Relaxed surfaces of CsTa14W2Si16N40 (C2)

Miller indices refer to the conventional cell with roughly a = 11.7 Å, b = 10.2 Å, c = 15.9 Å, beta = 90.0°. A slab's termination, or an adsorbate's site, needn't be the most stable one. Unless it was free, the lattice is the bulk crystal's, which may come from another functional.

A (001) slab (2 Cs, 80 N, 32 Si, 28 Ta and 4 W atoms, net moment 3.9 μB), relaxed in r2SCAN with the first 80 atoms held:
146
Lattice="7.7682 0 0 2.2243 15.3764 0 0 0 32.2602" pbc="T T F"
N 3.322 0.667 13.437
N 0.58 1.612 13.445
N 5.569 2.564 13.432
N 2.783 3.521 13.437
N 7.784 4.497 13.433
N 4.998 5.452 13.443
N 2.237 6.413 13.442
N 4.434 8.355 13.437
N 1.693 9.3 13.445
N 6.681 10.252 13.432
N 3.895 11.21 13.437
N 8.896 12.186 13.433
N 6.11 13.14 13.443
N 3.349 14.101 13.442
N 7.235 7.386 13.451
N 8.347 15.074 13.451
Ta 0.029 0.014 14.7
Ta 4.978 0.977 14.695
W 2.232 1.934 14.717
Ta 7.239 2.895 14.693
Ta 4.446 3.836 14.693
Ta 1.676 4.8 14.693
Ta 6.668 5.778 14.698
Ta 3.898 6.764 14.696
Ta 1.141 7.702 14.7
Ta 6.09 8.665 14.695
W 3.344 9.622 14.717
Ta 8.351 10.583 14.693
Ta 5.559 11.524 14.693
Ta 2.788 12.488 14.693
Ta 7.781 13.466 14.698
Ta 5.01 14.452 14.696
N 3.338 0.655 16.123
N 0.576 1.617 16.124
N 5.558 2.576 16.13
N 2.783 3.526 16.124
N 7.778 4.499 16.137
N 5.016 5.459 16.136
N 2.231 6.42 16.13
N 7.221 7.37 16.136
N 4.45 8.343 16.123
N 1.688 9.305 16.124
N 6.671 10.264 16.13
N 3.896 11.214 16.124
N 8.89 12.187 16.137
N 6.128 13.147 16.136
N 3.343 14.108 16.13
N 8.333 15.059 16.136
W 6.67 5.777 17.543
W 7.782 13.465 17.543
Ta 5.002 0.958 17.568
Ta 2.23 1.936 17.562
Ta 7.225 2.922 17.565
Ta 4.47 3.857 17.567
Ta 1.652 4.819 17.564
Ta 3.913 6.737 17.567
Ta 1.117 7.682 17.56
Ta 6.114 8.646 17.568
Ta 3.343 9.624 17.562
Ta 8.337 10.61 17.565
Ta 5.583 11.545 17.567
Ta 2.764 12.507 17.564
Ta 5.026 14.425 17.567
Ta 2.23 15.37 17.56
N 3.338 0.649 18.827
N 0.558 1.606 18.809
N 5.569 2.564 18.828
N 2.792 3.542 18.817
N 7.768 4.516 18.823
N 5.02 5.458 18.823
N 2.237 6.413 18.818
N 7.225 7.365 18.816
N 4.451 8.337 18.827
N 1.67 9.294 18.809
N 6.681 10.252 18.828
N 3.904 11.23 18.817
N 8.88 12.204 18.823
N 6.132 13.146 18.823
N 3.349 14.101 18.818
N 8.337 15.053 18.816
Cs 7.765 0.006 8.47
N 1.668 0.327 11.185
N 6.68 1.284 11.193
N 3.897 2.25 11.196
N 1.121 3.208 11.198
N 6.116 4.175 11.204
N 3.34 5.132 11.216
N 8.335 6.098 11.213
N 5.562 7.059 11.226
N 2.788 8.017 11.21
N 7.788 8.979 11.217
N 5.009 9.94 11.204
N 2.234 10.901 11.202
N 7.228 11.865 11.203
N 4.45 12.823 11.207
N 9.45 13.794 11.189
N 6.676 14.749 11.212
Si 3.343 0.658 11.715
Si 0.574 1.625 11.739
Si 5.559 2.583 11.715
Si 2.788 3.537 11.71
Si 7.78 4.502 11.712
Si 5.004 5.459 11.72
Si 2.231 6.418 11.716
Si 7.229 7.38 11.724
Si 4.45 8.34 11.705
Si 1.682 9.296 11.712
Si 6.674 10.256 11.709
Si 3.898 11.21 11.71
Si 8.891 12.171 11.715
Si 6.119 13.136 11.726
Si 3.351 14.093 11.744
Si 8.333 15.065 11.752
Si 0.565 1.606 20.536
Si 2.789 3.528 20.538
Si 7.777 4.487 20.548
Si 5.013 5.45 20.547
Si 2.242 6.408 20.517
Si 7.219 7.373 20.521
Si 4.458 8.344 20.542
Si 1.682 9.312 20.508
Si 6.67 10.27 20.545
Si 3.903 11.231 20.537
Si 3.346 14.109 20.544
Si 8.339 15.063 20.549
Si 3.341 0.649 20.552
Si 5.561 2.566 20.551
Si 8.89 12.194 20.551
Si 6.123 13.15 20.553
N 1.675 0.332 21.046
N 6.671 1.287 21.043
N 1.121 3.216 21.038
N 2.232 10.9 21.044
N 4.458 12.826 21.045
N 3.895 2.254 21.052
N 6.118 4.175 21.061
N 3.344 5.14 21.053
N 8.342 6.105 21.075
N 5.567 7.058 21.067
N 2.779 8.019 21.072
N 7.788 8.969 21.067
N 5.008 9.941 21.06
N 7.23 11.861 21.06
N 9.451 13.785 21.052
N 6.677 14.746 21.053
Cs 1.136 7.719 23.791

A (110) slab (2 Cs, 80 N, 32 Si, 28 Ta and 4 W atoms, net moment 1 μB), relaxed in r2SCAN with the first 59 atoms held:
146
Lattice="7.7682 0 0 0.0117 15.8802 0 0 0 31.4662" pbc="T T F"
N 1.659 4.915 12.705
N 1.673 10.944 12.701
Ta 7.763 1.423 13.019
W 7.776 14.459 13.02
Si 6.099 4.381 13.342
Si 6.116 11.469 13.335
N 6.124 13.186 13.341
N 6.119 15.866 13.338
N 6.09 2.671 13.35
N 4.438 4.919 13.675
N 4.455 10.943 13.665
Ta 2.766 1.428 13.997
Ta 2.754 14.436 13.977
N 1.102 2.688 14.308
Si 1.108 4.408 14.305
Si 1.117 11.45 14.297
N 1.098 13.178 14.286
N 1.113 15.864 14.3
N 7.202 4.923 14.627
N 7.215 10.933 14.624
Cs 5.548 7.93 14.942
Ta 5.573 14.44 14.94
Ta 5.538 1.42 14.962
N 3.877 2.676 15.28
Si 3.873 4.392 15.272
Si 3.888 11.48 15.262
N 3.898 13.191 15.255
N 3.885 15.876 15.273
N 2.218 4.918 15.588
N 2.227 10.96 15.58
Ta 0.565 1.426 15.907
Ta 0.562 14.436 15.878
N 6.657 2.677 16.231
Si 6.659 4.387 16.232
Si 6.668 11.472 16.229
N 6.668 13.182 16.228
N 6.662 15.87 16.223
N 4.992 4.926 16.544
N 5.001 10.937 16.536
W 3.322 1.402 16.867
Ta 3.332 14.437 16.864
N 1.672 2.682 17.186
Si 1.663 4.41 17.19
Si 1.669 11.46 17.187
N 1.662 13.182 17.189
N 1.679 15.875 17.184
N 7.764 4.905 17.507
N 7.77 10.952 17.505
Ta 6.072 1.422 17.825
Ta 6.108 14.432 17.842
N 4.42 2.681 18.129
Si 4.443 11.451 18.148
N 4.448 13.171 18.144
N 4.441 15.875 18.144
Si 4.429 4.409 18.15
N 2.77 4.916 18.472
N 2.78 10.944 18.464
Ta 1.122 1.425 18.787
Ta 1.11 14.431 18.806
Ta 1.656 1.426 8.264
N 0.152 2.702 8.326
N 0.104 13.148 8.321
Ta 1.563 14.435 8.252
N 0.21 15.872 8.61
Si 7.636 4.267 8.859
Si 7.627 11.582 8.861
N 6.185 4.982 8.974
N 6.181 10.863 8.973
N 2.892 13.159 9.221
Ta 4.44 14.479 9.239
W 4.393 1.384 9.267
N 2.874 2.734 9.288
Si 2.794 4.477 9.528
Si 2.81 11.407 9.499
N 2.814 15.861 9.469
N 1.128 4.88 9.886
N 1.14 11.01 9.879
Ta 7.238 1.435 10.043
Ta 7.284 14.436 10.099
N 5.546 2.672 10.342
Si 5.552 4.465 10.423
Si 5.564 11.404 10.424
N 5.588 13.193 10.353
N 5.641 15.87 10.406
N 3.894 4.906 10.823
N 3.899 10.979 10.807
Ta 2.234 1.442 11.072
Ta 2.243 14.434 11.083
N 0.554 2.667 11.386
N 0.565 13.198 11.417
N 0.583 15.862 11.412
Si 0.538 4.408 11.473
Si 0.552 11.45 11.475
N 6.645 4.878 11.781
N 6.663 10.973 11.775
Ta 5.017 1.427 12.026
Ta 5.03 14.437 12.042
N 3.336 2.68 12.364
Si 3.327 4.41 12.397
Si 3.34 11.458 12.39
N 3.342 13.183 12.36
N 3.339 15.871 12.372
N 7.178 2.642 19.123
Si 7.198 4.4 19.112
Si 7.208 11.438 19.11
N 7.202 13.201 19.135
N 7.231 15.865 19.103
N 5.531 4.857 19.394
N 5.544 10.977 19.39
Ta 3.879 1.422 19.774
Ta 3.923 14.434 19.794
Si 2.187 4.423 20.032
Si 2.2 11.439 20.024
N 2.226 2.654 20.106
N 2.236 13.205 20.111
N 2.25 15.866 20.06
N 0.55 4.881 20.325
N 0.564 10.967 20.321
Ta 6.754 1.442 20.796
W 6.758 14.431 20.752
N 5.024 2.647 21.137
Si 5.046 4.452 21.069
Si 5.064 11.397 21.06
N 5.073 13.202 21.123
N 5.09 15.852 21.132
N 3.342 4.897 21.273
N 3.357 10.97 21.27
Ta 1.623 1.465 21.743
Ta 1.629 14.397 21.745
N 0.131 15.844 21.788
N 7.771 13.185 21.922
N 0.033 2.681 21.982
Si 7.692 4.469 22.025
Si 7.697 11.388 22.007
N 6.123 5.019 22.174
N 6.135 10.832 22.172
Ta 4.216 1.54 22.634
Ta 4.265 14.339 22.618
Si 2.488 4.394 22.677
Si 2.499 11.499 22.663
N 2.951 15.863 22.832
Cs 7.288 7.928 22.894
N 2.883 2.803 23.083
N 1.096 5.101 23.078
N 1.105 10.803 23.075
N 2.893 13.091 23.057

A (110) slab (2 Cs, 80 N, 32 Si, 28 Ta and 4 W atoms, net moment 3.6 μB), relaxed in r2SCAN with the first 59 atoms held:
146
Lattice="7.7682 0 0 0.0117 15.8802 0 0 0 31.4368" pbc="T T F"
N 5.551 4.924 12.69
N 5.567 10.948 12.68
Ta 3.878 1.433 13.012
Ta 3.866 14.441 12.992
N 2.214 2.692 13.322
Si 2.22 4.413 13.319
Si 2.229 11.455 13.311
N 2.21 13.183 13.3
N 2.225 15.869 13.314
N 0.546 4.928 13.641
N 0.559 10.938 13.638
Ta 6.65 1.425 13.977
Cs 6.66 7.935 13.956
Ta 6.685 14.445 13.954
N 4.985 0.001 14.287
N 4.989 2.68 14.294
Si 4.986 4.397 14.287
Si 5 11.485 14.276
N 5.01 13.196 14.269
N 3.33 4.923 14.603
N 3.34 10.965 14.594
Ta 1.677 1.431 14.921
Ta 1.674 14.441 14.893
N 7.769 2.682 15.246
Si 0.003 4.392 15.247
Si 0.012 11.476 15.243
N 0.012 13.187 15.243
N 7.775 15.874 15.237
N 6.104 4.931 15.559
N 6.113 10.941 15.551
W 4.434 1.407 15.881
Ta 4.444 14.442 15.878
N 2.78 0 16.199
N 2.784 2.686 16.201
Si 2.776 4.415 16.205
Si 2.782 11.465 16.202
N 2.774 13.187 16.204
N 1.108 4.91 16.521
N 1.114 10.957 16.52
Ta 7.184 1.427 16.839
Ta 7.22 14.437 16.856
N 5.532 2.686 17.143
N 5.542 0 17.158
Si 5.541 4.414 17.165
Si 5.555 11.456 17.162
N 5.56 13.176 17.158
N 3.882 4.921 17.487
N 3.892 10.949 17.478
Ta 2.234 1.43 17.801
Ta 2.222 14.435 17.82
N 0.556 2.679 18.117
Si 0.554 4.401 18.125
Si 0.563 11.451 18.125
N 0.559 13.18 18.134
N 0.559 15.867 18.132
N 6.652 4.902 18.448
N 6.666 10.944 18.444
Ta 4.989 1.427 18.737
Ta 5.015 14.435 18.761
Ta 5.488 14.493 8.228
W 5.536 1.386 8.311
N 4.052 2.665 8.319
N 3.995 13.211 8.299
N 4.084 0.025 8.598
Si 3.769 4.25 8.832
Si 3.745 11.642 8.838
N 2.311 4.954 8.934
N 2.287 10.936 8.937
Ta 0.508 1.409 9.163
N 6.774 13.152 9.209
Ta 0.572 14.445 9.22
N 6.741 2.738 9.261
Si 6.681 4.485 9.499
Si 6.688 11.405 9.471
N 6.74 15.851 9.464
N 5.016 11.007 9.84
N 5.016 4.883 9.864
Ta 3.366 1.438 10.06
Ta 3.382 14.454 10.064
N 1.672 2.67 10.32
Si 1.681 4.45 10.395
Si 1.68 11.411 10.411
N 1.685 13.203 10.394
N 1.738 15.87 10.377
N 0.016 4.898 10.798
N 0.011 10.978 10.787
Ta 6.13 1.435 11.051
Ta 6.133 14.434 11.059
N 4.445 2.676 11.377
Si 4.436 11.459 11.442
N 4.452 13.192 11.365
N 4.466 15.876 11.392
Si 4.423 4.413 11.453
N 2.768 4.893 11.75
N 2.78 10.969 11.747
Ta 1.129 1.425 12.008
W 1.14 14.466 12.016
N 7.216 2.67 12.342
N 7.246 13.201 12.333
N 7.224 15.87 12.348
Si 7.22 4.387 12.371
Si 7.232 11.479 12.366
N 3.298 2.657 19.11
Si 3.315 4.421 19.091
Si 3.328 11.449 19.083
N 3.313 13.21 19.108
N 3.358 15.874 19.073
N 1.647 4.865 19.376
N 1.663 10.991 19.369
Ta 7.758 1.417 19.767
W 0.025 14.471 19.759
Si 6.073 4.414 20.012
Si 6.089 11.445 20.002
N 6.134 15.855 20.021
N 6.104 2.642 20.089
N 6.138 13.222 20.085
N 4.44 4.888 20.303
N 4.454 10.989 20.299
Ta 2.856 14.417 20.748
Ta 2.871 1.465 20.782
Si 1.174 11.407 21.035
N 1.139 2.644 21.13
Si 1.164 4.456 21.05
N 1.128 13.218 21.088
N 1.161 15.86 21.09
N 7.24 10.969 21.245
N 7.227 4.886 21.254
Ta 5.506 1.465 21.742
Ta 5.522 14.408 21.719
N 4.024 15.878 21.749
N 3.914 2.699 21.95
N 3.919 13.187 21.934
Si 3.812 4.484 22.003
Si 3.822 11.408 21.997
N 2.243 5.029 22.15
N 2.251 10.864 22.151
Ta 0.336 1.513 22.623
Si 6.387 11.492 22.644
Ta 0.365 14.351 22.592
Si 6.374 4.376 22.66
N 6.798 15.868 22.8
Cs 3.407 7.946 22.871
N 6.78 13.087 23.038
N 6.763 2.785 23.075
N 4.989 5.1 23.057
N 4.998 10.784 23.051

A (100) slab (2 Cs, 80 N, 32 Si, 28 Ta and 4 W atoms, net moment 5 μB), relaxed in r2SCAN with the first 73 atoms held:
146
Lattice="10.1692 0 0 0 15.8802 0 0 0 26.684" pbc="T T F"
Ta 0.01 1.432 11.119
N 1.707 2.692 11.136
N 6.785 2.682 11.136
Si 1.692 4.413 11.14
Si 6.786 4.392 11.136
N 3.399 4.923 11.142
N 8.473 4.911 11.135
Cs 5.081 7.934 11.134
N 3.399 10.946 11.126
N 8.473 10.958 11.133
Si 1.692 11.455 11.128
Si 6.786 11.476 11.131
N 1.707 13.176 11.131
N 6.785 13.187 11.131
Ta 0.01 14.437 11.148
Ta 5.093 14.444 11.117
N 1.69 15.874 11.134
N 6.775 15.874 11.134
Ta 5.093 1.424 11.151
N 4.239 -0.001 12.612
Ta 2.55 1.43 12.615
Ta 7.607 1.427 12.621
N 4.246 2.678 12.615
N 9.319 2.679 12.595
Si 4.237 4.395 12.614
Si 9.323 4.402 12.603
N 0.846 4.917 12.608
N 5.93 4.93 12.601
N 0.849 10.945 12.598
N 5.927 10.94 12.592
Si 4.235 11.483 12.6
Si 9.325 11.452 12.601
N 4.236 13.194 12.589
N 9.329 13.18 12.611
Ta 2.52 14.438 12.618
Ta 7.637 14.436 12.612
N 9.325 15.867 12.61
W 5.083 1.404 14.073
Ta 10.165 1.423 14.07
N 1.695 2.688 14.077
N 6.755 2.685 14.069
Si 1.696 4.409 14.071
Si 6.776 4.412 14.078
N 3.392 4.92 14.072
N 8.473 4.901 14.078
N 8.477 10.943 14.069
N 3.389 10.962 14.063
Si 1.692 11.451 14.063
Si 6.78 11.454 14.07
N 1.67 13.178 14.071
N 6.779 13.175 14.064
Ta 5.081 14.44 14.071
W 10.168 14.459 14.068
N 1.689 15.865 14.07
N 6.774 15.879 14.07
Ta 2.553 1.427 15.528
Ta 7.604 1.425 15.522
N 4.244 2.683 15.53
Si 4.241 4.411 15.54
Si 9.319 4.38 15.541
N 0.843 4.923 15.548
N 5.934 4.918 15.543
N 0.846 10.933 15.54
N 5.931 10.946 15.533
Si 4.239 11.461 15.537
Si 9.321 11.468 15.527
N 4.234 13.184 15.545
N 9.33 13.185 15.526
Ta 2.523 14.436 15.52
Ta 7.634 14.433 15.526
N 4.241 15.876 15.53
N 9.324 15.864 15.529
N 9.32 2.669 15.552
N 1.544 2.69 8.038
N 6.665 2.696 8.01
N 1.579 13.167 7.989
N 6.62 13.195 8.043
Ta 5.219 1.41 8.232
Ta 0.144 14.448 8.232
N 1.546 0.032 8.329
W 0.12 1.406 8.316
N 3.337 4.969 8.304
N 8.425 4.993 8.304
N 3.347 10.879 8.304
N 8.411 10.911 8.286
W 5.189 14.482 8.312
N 6.636 15.843 8.333
Si 1.889 11.583 8.447
Si 6.949 11.591 8.446
Si 1.867 4.292 8.456
Si 6.976 4.283 8.455
Ta 2.519 1.441 9.647
Ta 7.611 1.425 9.618
N 4.212 2.647 9.563
N 9.304 2.674 9.58
Si 4.207 4.416 9.614
Si 9.295 4.461 9.622
Si 4.21 11.44 9.614
Si 9.29 11.429 9.606
N 4.22 13.206 9.583
N 9.291 13.219 9.551
Ta 7.603 14.431 9.646
Ta 2.526 14.45 9.615
N 4.173 0.007 9.657
N 0.825 4.895 9.697
N 5.904 4.89 9.694
N 0.821 10.991 9.678
N 5.905 10.969 9.695
N 9.256 15.867 9.655
Ta 5.05 1.433 17.013
Ta 10.134 1.429 17.031
N 3.37 4.88 16.987
N 8.459 4.9 16.986
Cs 0.096 7.925 16.975
N 3.368 10.966 16.981
N 8.46 10.969 16.974
Si 1.679 11.429 17.05
Si 6.75 11.412 17.048
Ta 5.051 14.421 17.026
Ta 10.133 14.432 17.013
N 1.665 2.656 17.13
N 6.75 2.665 17.111
Si 1.675 4.424 17.057
Si 6.753 4.449 17.058
N 1.658 13.197 17.116
N 6.757 13.197 17.115
N 1.634 15.871 17.052
N 6.72 15.866 17.052
Si 4.448 4.296 18.218
Si 9.52 4.286 18.218
Si 4.443 11.548 18.217
Si 9.525 11.579 18.203
N 0.792 5.038 18.348
N 0.789 10.814 18.338
N 4.117 15.87 18.308
N 9.197 15.865 18.311
Ta 2.697 1.429 18.434
Ta 7.768 1.431 18.426
N 5.899 5.003 18.38
N 5.903 10.855 18.372
Ta 2.693 14.423 18.427
Ta 7.773 14.426 18.427
N 4.149 2.706 18.649
N 9.229 2.708 18.665
N 4.133 13.135 18.654
N 9.244 13.158 18.651
